Relaxed structures: P6222 NbGe2(0001) on P-3c1 Mg4Nb2O9(0001)

1 cell of NbGe2(0001) on 1 of Mg4Nb2O9(0001), with [2-1-10] along [11-20]; the film is strained by +3.6% and +3.6% in the plane and −1.6% along its normal. The learned potential PET-MAD placed the film on the substrate, for up to three pairs of terminations. DFT then relaxed up to 6 Å on each side of the interface, with the rest of the substrate held and the rest of the film rigid, and the same atoms of each slab alone.

The interface (12 Ge, 12 Mg, 12 Nb and 27 O atoms), relaxed in r2SCAN+rVV10:
63
Lattice="5.1378 0 0 -2.5689 4.4495 0 0 0 46.08" pbc="T T F"
Mg -0.002 2.964 6.606
O 1.679 0.129 6.954
O 4.184 1.386 6.951
O 1.841 2.925 6.955
Nb 2.567 4.447 7.769
Mg 2.568 1.481 8.34
O 0.744 1.305 9.267
O -1.814 3.15 9.27
O 1.064 4.442 9.268
Mg -0.001 2.966 10.134
Nb 0 0 10.777
O -0.747 1.55 11.589
O 1.6 3.028 11.589
O -0.853 4.321 11.589
Mg 2.569 1.483 12.537
Mg 0 2.966 12.993
O 3.422 0.128 13.942
O 0.969 1.422 13.942
O 3.316 2.9 13.942
Nb 0 0 14.742
Mg 2.569 1.483 15.433
O 1.491 0 16.25
O -0.746 1.291 16.25
O 1.823 3.158 16.25
Mg 0 2.966 17.067
Nb 0 0 17.759
O 0.747 1.55 18.558
O -1.6 3.028 18.558
O 0.853 4.321 18.558
Mg 2.569 1.483 19.507
Mg 0 2.966 19.963
O 1.716 0.128 20.912
O 4.169 1.422 20.912
O 1.822 2.9 20.912
Nb -2.559 4.447 21.718
Mg 2.556 1.479 22.387
O -1.792 3.124 23.154
O 3.655 0.046 23.265
O 0.716 1.256 23.253
Mg 0.036 2.979 23.991
Nb 2.562 4.345 24.755
O 1.694 2.8 25.279
O -0.842 4.157 25.384
O 4.472 1.097 26.154
Mg 2.477 1.292 26.204
Nb -0.45 1.143 28.337
Ge 2.036 2.793 28.405
Ge -0.422 3.953 28.379
Ge 3.367 1.856 30.539
Ge 0.884 0.426 30.551
Nb 0.838 3.369 30.72
Nb -1.739 3.365 32.825
Ge 3.369 0.451 32.861
Ge 0.863 1.834 32.862
Nb -0.454 1.14 35.079
Ge 2.123 2.608 35.078
Ge -0.455 4.122 35.078
Ge 0.838 0.441 37.284
Ge 3.404 1.845 37.281
Nb 0.834 3.366 37.291
Nb -1.734 3.363 39.334
Ge 3.456 0.474 39.546
Ge 0.795 1.825 39.543

The strained slab of P6222 NbGe2(0001) alone (12 Ge and 6 Nb atoms), relaxed in r2SCAN+rVV10:
18
Lattice="5.1378 0 0 -2.5689 4.4495 0 0 0 25.6" pbc="T T F"
Ge 0.17 3.655 6.835
Ge 2.571 2.917 7.139
Nb -0.569 1.107 7.358
Ge 0.887 0.387 9.373
Ge 3.319 1.849 9.474
Nb 0.817 3.368 9.497
Ge 3.339 0.401 11.694
Ge 0.802 1.824 11.656
Nb -1.78 3.363 11.678
Nb -0.502 1.129 13.911
Ge 2.074 2.596 13.91
Ge -0.503 4.111 13.91
Ge 0.79 0.43 16.115
Ge 3.355 1.833 16.112
Nb 0.786 3.355 16.123
Nb -1.782 3.352 18.166
Ge 3.408 0.463 18.377
Ge 0.747 1.814 18.375
